K2Au2SnTe4 (C222)

This crystal was built from K2Ag2ZrTe4 (C222; itself a constructed crystal) by replacing Ag by Au, then rearranging the Zr and Au atoms into a pattern of space group C222, then replacing Zr by Sn.

VASP relaxed the cell in HSE06, with PBE PAW potentials (K_sv, Sn_d, Te_GW, Au), a 450 eV cutoff, Gaussian smearing of 0.02 eV, 25% exact exchange screened at 0.2 1/Å, and energies, forces and stresses corrected to twice the k-points along each axis by r2SCAN's change. A copy was also relaxed with r2SCAN (VASP) and the machine-learned potential PET-MAD-S 1.6.

Computing times, on virtual CPUs of a shared Intel Xeon server
Method | k-points | One run
HSE06 (VASP) | 2×2×2 | 4.6 min on 4 CPUs
r2SCAN (VASP) | 4×4×4 | 4.7 min on 2 CPUs
PET-MAD-S 1.6 | n/a | under 1 s on 1 CPU
One run is the wall time to compute the 9-atom cell from scratch, at fixed geometry with those k-points, plus any analysis of its bands, orbitals and charges, which differs between methods. Semilocal runs correct the energies, forces and stresses of HSE06 (VASP) for a coarse k-mesh, and a single run's time leaves them out.

A machine-learned potential finds that this structure, once disturbed, distorts and gains at least 56 meV per atom. Spin-orbit coupling is left out of the properties listed below, though the crystal holds Te. Optical values are for the mean permittivity over polarisations, from direct transitions, broadened by 0.1 eV or more, and lack excitons, local fields and phonons. They have a k-mesh of their own (6×6×6), which can leave them a few per cent off. For HSE06 they come from its own bands, often on a coarser mesh. In tests on transparent crystals, the index at 589 nm was typically 11% too high in PBEsol and 6% too high in r2SCAN, and 3 or 4% off with the hybrid HSE06. The HSE06 k-mesh is coarse, which can put its gap about 0.1 eV off.

Orthorhombic, C222 (No. 21), with a = 5.824 Å, b = 15.111 Å, c = 6.881 Å
K 4k (1/4, 1/4, 0.253)
Au 2b (0, 1/2, 0), 2a (0, 0, 0)
Sn 2c (0, 1/2, 1/2)
Te 8l (0.249, 0.1122, 0.738)

Property | Method and value
Band gap (eV) | HSE06 gives 0.73, r2SCAN gives 0.25
Formation energy (eV/atom) | HSE06 gives −0.489, r2SCAN gives −0.487, PET-MAD-S 1.6 gives −0.514
Volume per atom (Å³) | HSE06 gives 33.65, r2SCAN gives 33.32, PET-MAD-S 1.6 gives 33.10
Reflectance at 589 nm (%) | HSE06 gives 25.2, r2SCAN gives 32.9

In HSE06 the gap is indirect; the conduction edge is mainly Te p and Sn s. Local-orbital WC in the program SIESTA disagrees on the band gap, giving 0.00 eV. PBEsol in the program VASP disagrees on the band gap, giving 0.00 eV.

At 0 K, PBEsol in the program VASP finds no imaginary vibration at the zone centre, though PET-MAD-S 1.6 finds a vibration that is very soft or unstable.